Relaxed surfaces of SnPb2Si6Al6O24 (P-3)

Miller indices refer to the conventional cell with roughly a = 9.0 Å, c = 7.6 Å. A slab's termination, or an adsorbate's site, needn't be the most stable one. Unless it was free, the lattice is the bulk crystal's, which may come from another functional.

A (11-21) slab (18 Al, 72 O, 6 Pb, 18 Si and 3 Sn atoms), relaxed in r2SCAN:
117
Lattice="11.8029 0 0 1.4257 11.7165 0 0 0 25.2009" pbc="T T F"
O 5.139 6.908 7.178
O 1.765 10.859 7.233
O 8.753 2.977 7.266
O 4.152 3.903 7.714
O 12.625 7.787 7.665
O 9.439 11.615 7.825
Al 5.121 5.294 7.861
Al 1.706 9.226 7.877
Al 8.783 1.393 8.024
O 6.728 4.71 8.106
O 7.151 10.298 8.111
O 3.337 8.743 8.228
O 2.135 2.344 8.316
O 10.545 6.308 8.292
O 10.459 1.048 8.421
Si 7.934 3.729 8.443
Si 4.507 7.667 8.457
Si 12.96 11.561 8.561
Pb 5.158 10.97 8.667
Si 3.532 2.92 8.827
Pb 12.019 3.249 8.753
Si 11.961 6.855 8.792
Sn 8.688 6.96 8.781
Si 8.523 10.707 8.798
O 7.537 2.3 9.233
O 1.171 5.622 9.216
O 4.071 6.236 9.227
O 12.354 10.126 9.178
O 4.604 1.739 9.267
O 9.451 9.434 9.324
O 8.91 4.564 9.43
O 5.574 8.414 9.408
O 0.872 0.316 9.581
Al 6.151 1.575 10.077
Al 2.7 5.506 10.063
Al 11.032 9.385 10.079
O 3.238 3.834 10.208
O 11.673 7.746 10.164
O 8.141 11.624 10.152
Al 9.161 4.79 11.137
O 8.908 6.557 11.146
Al 5.712 8.697 11.111
Al 0.876 0.836 11.217
O 0.49 2.568 11.178
O 5.384 10.44 11.182
O 5.984 2.175 11.726
O 10.804 4.653 11.738
O 2.455 6.182 11.667
O 10.873 10.009 11.71
O 7.335 8.597 11.792
O 2.487 0.803 11.938
O 8.129 3.72 11.965
O 4.647 7.663 11.954
O 12.985 11.598 12.094
Si 11.571 3.378 12.406
Si 8.126 7.304 12.387
Si 4.682 11.177 12.46
Sn 3.459 3.065 12.57
Pb 11.85 6.965 12.578
Pb 8.291 10.87 12.568
Si 7.141 2.748 12.737
Si 3.653 6.66 12.677
Si 12.01 10.537 12.754
O 7.148 6.244 13.046
O 10.583 2.407 13.179
O 4.421 5.316 13.197
O 3.689 10.173 13.182
O 12.802 9.243 13.346
O 7.907 1.472 13.403
O 0.921 3.955 13.418
O 9.259 7.832 13.434
O 5.878 11.657 13.471
Al 6.031 5.289 13.924
Al 9.55 1.335 14.003
O 6.422 3.558 13.967
O 2.952 7.399 13.954
Al 2.622 9.142 14.026
O 11.229 11.285 13.995
O 3.668 2.289 14.93
O 11.998 6.217 14.998
O 8.464 10.093 14.982
Al 4.203 0.615 15.075
Al 0.756 4.549 15.071
Al 9.102 8.452 15.066
O 6.026 5.814 15.558
O 9.8 1.558 15.711
O 2.757 9.422 15.73
O 10.681 8.404 15.824
O 5.731 0.498 15.926
O 11.171 3.825 15.913
O 2.305 4.383 15.877
O 4.255 11.604 15.909
O 7.778 7.713 15.966
Si 3.377 3.2 16.313
Pb 6.694 2.865 16.39
Si 11.609 7.133 16.352
Sn 11.443 10.883 16.364
Si 8.171 10.985 16.354
Pb 3.168 6.876 16.476
Si 7.168 6.278 16.58
Si 10.772 2.395 16.701
O 8.243 5.075 16.718
Si 3.823 10.172 16.68
O 4.775 3.772 16.823
O 4.995 9.098 16.909
O 9.585 11.537 16.854
O 0.174 1.414 17.043
O 1.177 7.544 17.041
Al 9.919 4.73 17.119
Al 1.782 0.828 17.279
O 10.692 6.223 17.322
Al 6.624 8.613 17.266
O 2.756 2.216 17.425
O 7.509 10.05 17.48
O 9.947 3.146 17.874
O 6.561 6.979 17.909
O 3.19 10.93 17.96

A (0001) slab (24 Al, 96 O, 8 Pb, 24 Si and 4 Sn atoms), relaxed in r2SCAN:
156
Lattice="9.0363 0 0 0 15.6513 0 0 0 29.62" pbc="T T F"
Pb 0 10.743 7.621
Pb 4.529 2.398 7.68
Sn 4.566 7.84 7.781
O 2.034 1.236 8.593
O 6.855 1.262 8.581
O 0.016 13.009 8.568
O 4.519 0.372 8.71
O 0.088 3.085 8.695
O 4.595 10.75 8.749
O 2.488 14.01 8.673
O 6.488 14.233 8.655
O 2.768 3.668 8.757
O 6.198 3.814 8.78
O 7.126 6.311 8.759
O 1.81 6.378 8.783
O 7.164 11.32 8.822
O 1.851 11.38 8.797
O 4.545 5.934 8.855
O 0.12 8.49 8.85
O 2.817 8.74 8.864
O 6.28 8.821 8.856
Si 6.05 0.01 9.231
Si 1.528 2.628 9.238
Al 7.548 2.698 9.297
Si 1.487 12.945 9.282
Al 2.913 15.562 9.297
Si 6.031 5.32 9.388
Si 1.529 7.818 9.414
Si 5.987 10.361 9.423
Al 7.478 13.03 9.352
Al 2.953 5.264 9.455
Al 7.627 7.797 9.481
Al 3.098 10.39 9.506
O 6.069 0.03 10.826
O 1.548 2.62 10.838
O 1.422 12.968 10.868
O 7.527 2.671 11.022
O 6.004 5.297 10.967
O 1.521 7.858 10.995
O 6.007 10.369 10.997
O 2.946 15.585 11.015
O 7.493 13.026 11.058
O 3.024 5.251 11.152
O 7.594 7.835 11.179
O 3.053 10.409 11.192
Al 6.011 0.007 12.519
Al 1.514 2.594 12.531
Si 7.522 2.607 12.602
Al 1.473 13.04 12.57
Si 7.523 13.056 12.643
Si 2.994 15.632 12.593
Si 3.012 5.206 12.739
Al 6.041 5.227 12.672
Al 1.534 7.83 12.705
Al 6.018 10.442 12.705
Si 7.55 7.835 12.77
Si 3.025 10.451 12.78
O 2.718 1.48 13.188
O 6.367 1.601 13.188
O 8.974 2.043 13.17
O 8.958 12.557 13.235
O 7.26 14.585 13.199
O 1.809 14.66 13.207
O 4.449 15.13 13.164
O 7.255 4.085 13.259
O 1.872 4.156 13.275
O 4.472 4.724 13.315
O 7.226 9.335 13.343
O 2.669 11.966 13.285
O 6.378 12.072 13.269
O 2.682 6.677 13.366
O 6.432 6.8 13.355
O 9.003 7.386 13.37
O 1.889 9.429 13.355
O 4.466 10.031 13.403
Sn 9.017 0.042 14.575
Pb 4.495 2.587 14.771
Pb 0.023 5.238 14.849
Pb 0.017 10.438 14.838
Pb 4.502 13.039 14.782
Sn 4.537 7.784 15.045
O 4.551 0.44 16.25
O 0.052 13.446 16.217
O 7.122 1.026 16.265
O 1.837 1.149 16.254
O 0.046 3.101 16.305
O 2.646 3.669 16.345
O 1.849 11.511 16.335
O 2.63 14.048 16.265
O 6.329 14.142 16.277
O 6.3 3.741 16.361
O 7.188 6.225 16.432
O 1.8 6.345 16.432
O 2.709 8.817 16.413
O 6.295 8.892 16.421
O 4.597 10.92 16.385
O 7.177 11.405 16.351
O 4.58 5.783 16.45
O 0.07 8.347 16.456
Si 1.493 13.026 16.84
Si 6.005 15.641 16.85
Si 1.506 2.62 16.881
Al 7.514 2.599 16.948
Al 7.536 13.035 16.915
Al 2.984 15.647 16.915
Si 6.032 5.219 17.018
Si 1.524 7.845 17.027
Si 6.031 10.421 16.977
Al 3.004 5.232 17.089
Al 7.543 7.819 17.101
Al 3.046 10.437 17.05
O 1.465 13.068 18.428
O 5.961 15.642 18.441
O 1.494 2.574 18.468
O 6.027 5.155 18.598
O 1.572 7.892 18.605
O 6.061 10.45 18.562
O 7.547 13.107 18.623
O 2.997 15.619 18.625
O 7.55 2.529 18.653
O 2.97 5.206 18.782
O 7.486 7.795 18.794
O 3.096 10.508 18.752
Al 5.928 0.028 20.139
Al 1.42 13.087 20.114
Si 2.989 0.007 20.206
Si 7.524 2.506 20.232
Al 1.566 2.562 20.165
Si 7.567 13.116 20.197
Al 6.007 5.128 20.323
Al 1.605 7.915 20.323
Al 6.077 10.447 20.268
Si 3.032 10.532 20.338
Si 2.991 5.198 20.382
Si 7.505 7.815 20.389
O 2.708 1.448 20.837
O 9.009 1.892 20.764
O 7.357 4.012 20.84
O 2.668 12.097 20.822
O 6.39 12.157 20.798
O 1.702 14.737 20.756
O 7.275 14.656 20.764
O 4.398 14.987 20.77
O 6.428 1.515 20.861
O 1.751 4.158 20.863
O 4.431 4.74 20.925
O 9.035 7.453 20.91
O 2.03 9.467 20.947
O 8.959 12.726 20.871
O 2.484 6.59 21.027
O 6.699 6.564 21.039
O 7.066 9.244 20.964
O 4.502 10.468 21.052
Sn 8.988 15.637 21.839
Pb 9.026 5.427 21.94
Pb 4.518 12.734 21.999

A (03-32) slab (30 Al, 120 O, 10 Pb, 30 Si and 5 Sn atoms), relaxed in r2SCAN with the first 99 atoms held:
195
Lattice="9.0363 0 0 0 27.6379 0 0 0 28.0738" pbc="T T F"
O 1.859 6.941 11.428
O 1.869 16.162 11.441
O 1.863 25.373 11.439
O 7.235 6.885 11.51
O 7.224 16.106 11.522
O 7.228 25.319 11.518
O 3.019 0.092 11.837
O 3.003 9.306 11.835
O 3.014 18.526 11.825
O 6.023 0.249 11.949
Pb 4.518 4.775 11.883
O 6.033 9.468 11.939
Pb 4.518 13.999 11.891
O 6.017 18.682 11.936
Sn 4.518 23.206 11.887
O 7.168 2.613 12.333
O 1.812 2.668 12.252
O 7.177 11.833 12.346
O 1.801 11.89 12.264
O 7.173 21.039 12.335
O 1.809 21.093 12.256
Al 3.013 1.497 12.8
Si 6.021 1.559 12.841
O 4.573 2.317 12.767
Al 3.009 10.713 12.796
Si 6.027 10.772 12.84
O 4.575 11.525 12.769
Al 3.015 19.926 12.795
Si 6.024 19.988 12.836
O 4.575 20.756 12.768
Si 7.533 6.526 13.083
Al 1.505 6.588 13.124
Si 7.531 15.735 13.088
Al 1.503 15.797 13.129
Al 1.51 25.01 13.128
Si 7.527 24.95 13.084
O 8.981 5.767 13.157
O 8.979 14.967 13.156
O 8.98 24.197 13.155
O 6.387 5.472 13.591
O 6.382 14.683 13.589
O 6.377 23.889 13.578
O 2.706 5.416 13.672
O 2.71 14.629 13.668
O 2.717 23.833 13.66
Pb 0 3.309 14.041
O 7.532 7.836 13.975
Sn 0 12.516 14.037
O 7.537 17.04 13.987
Pb 0 21.723 14.033
O 7.522 26.254 13.985
O 1.499 7.993 14.086
O 1.505 17.197 14.099
O 1.515 26.416 14.089
O 6.32 1.2 14.414
O 6.327 10.403 14.406
O 6.33 19.616 14.402
O 2.659 1.143 14.496
O 2.655 10.35 14.485
O 2.65 19.561 14.483
Al 7.527 0.023 14.946
O 0.057 0.836 14.919
Al 7.533 9.236 14.945
O 0.057 10.066 14.917
Al 7.531 18.445 14.95
O 0.055 19.266 14.917
Si 1.509 0.083 14.99
Si 1.506 9.298 14.986
Si 1.503 18.507 14.991
Si 3.013 5.045 15.238
Si 3.009 14.26 15.234
Si 3.015 23.474 15.233
O 4.461 4.277 15.306
Al 6.021 5.107 15.279
O 4.461 13.507 15.305
Al 6.028 14.32 15.278
O 4.463 22.715 15.307
Al 6.023 23.536 15.274
O 1.863 3.993 15.739
O 1.859 13.2 15.728
O 1.869 22.42 15.741
O 7.228 3.939 15.817
O 7.235 13.143 15.81
O 7.224 22.364 15.822
O 3.019 6.35 16.137
O 3.003 15.565 16.135
O 3.014 24.784 16.125
Sn 4.518 1.827 16.187
O 6.023 6.507 16.249
Pb 4.518 11.033 16.183
O 6.033 15.726 16.239
Pb 4.518 20.258 16.191
O 6.017 24.941 16.236
O 1.812 8.927 16.552
O 7.168 8.871 16.633
O 1.801 18.148 16.564
O 7.177 18.092 16.646
O 7.173 27.298 16.635
O 1.809 27.352 16.556
O 8.934 0.402 8.094
O 8.926 9.589 8.114
O 8.966 18.859 8.14
Si 7.713 0.558 9.141
Si 7.686 9.773 9.138
Si 7.737 19.06 9.173
Al 1.185 0.629 9.287
O 6.684 8.551 9.326
Al 1.162 9.788 9.322
O 6.995 11.24 9.342
Al 1.211 19.088 9.336
O 6.959 1.984 9.355
O 6.745 17.827 9.355
O 7.068 20.541 9.359
O 6.804 26.898 9.358
O 2.246 8.406 9.454
O 2.24 17.666 9.459
O 2.198 26.868 9.453
O 2.031 2.099 9.598
O 2.017 11.26 9.632
O 2.022 20.594 9.6
Sn 0.904 5.929 9.796
Pb 0.757 15.167 9.753
Pb 0.135 24.676 10.048
O 2.472 4.575 10.449
O 2.521 13.757 10.447
O 8.796 0.808 10.511
O 8.771 9.996 10.526
O 0.078 3.687 10.594
O 0.09 12.894 10.586
O 8.828 19.298 10.551
O 0.179 22.255 10.634
Si 1.651 3.191 10.698
Si 1.671 12.401 10.695
Si 1.777 21.705 10.726
O 2.827 22.915 10.669
Al 7.923 2.409 10.752
O 4.439 7.328 10.83
Al 7.94 11.608 10.761
O 4.444 16.56 10.793
Al 8.016 20.917 10.776
O 4.424 25.799 10.76
Si 2.948 26.491 10.84
Si 2.983 8.067 10.859
Al 6.09 8.076 10.89
Si 2.976 17.279 10.855
Al 6.087 17.306 10.881
Al 6.033 26.524 10.881
Al 2.949 7.727 17.192
Si 6.061 7.754 17.219
Al 2.946 16.957 17.184
Si 6.053 16.966 17.214
O 4.597 17.705 17.244
Al 3.003 26.147 17.193
Si 6.088 26.179 17.234
Si 7.259 3.327 17.348
Al 1.02 4.115 17.298
O 4.593 8.473 17.28
Al 1.097 13.424 17.313
Al 1.114 22.624 17.322
O 4.612 26.871 17.314
O 6.209 2.118 17.404
O 8.857 2.778 17.44
Si 7.365 12.631 17.378
Si 7.385 21.841 17.376
O 0.208 5.735 17.522
O 8.946 12.138 17.488
O 0.265 15.037 17.547
O 8.959 21.346 17.48
O 6.515 11.276 17.627
O 6.565 20.457 17.625
O 0.24 24.224 17.563
Pb 8.901 0.357 18.026
Pb 8.28 9.865 18.321
Sn 8.132 19.104 18.277
O 7.019 13.773 18.442
O 7.014 4.439 18.474
O 7.005 22.934 18.475
O 6.797 7.367 18.615
O 6.79 16.627 18.62
O 6.839 25.802 18.621
O 1.968 4.491 18.715
Al 7.825 5.945 18.738
O 2.291 7.206 18.719
O 2.041 13.793 18.732
O 2.352 16.482 18.748
O 2.078 23.048 18.719
O 2.233 25.773 18.716
Al 7.874 15.245 18.751
Al 7.851 24.404 18.787
Si 1.299 5.973 18.901
Si 1.35 15.26 18.936
Si 1.323 24.475 18.933
O 0.07 6.174 19.934
O 0.11 15.444 19.96
O 0.103 24.631 19.98
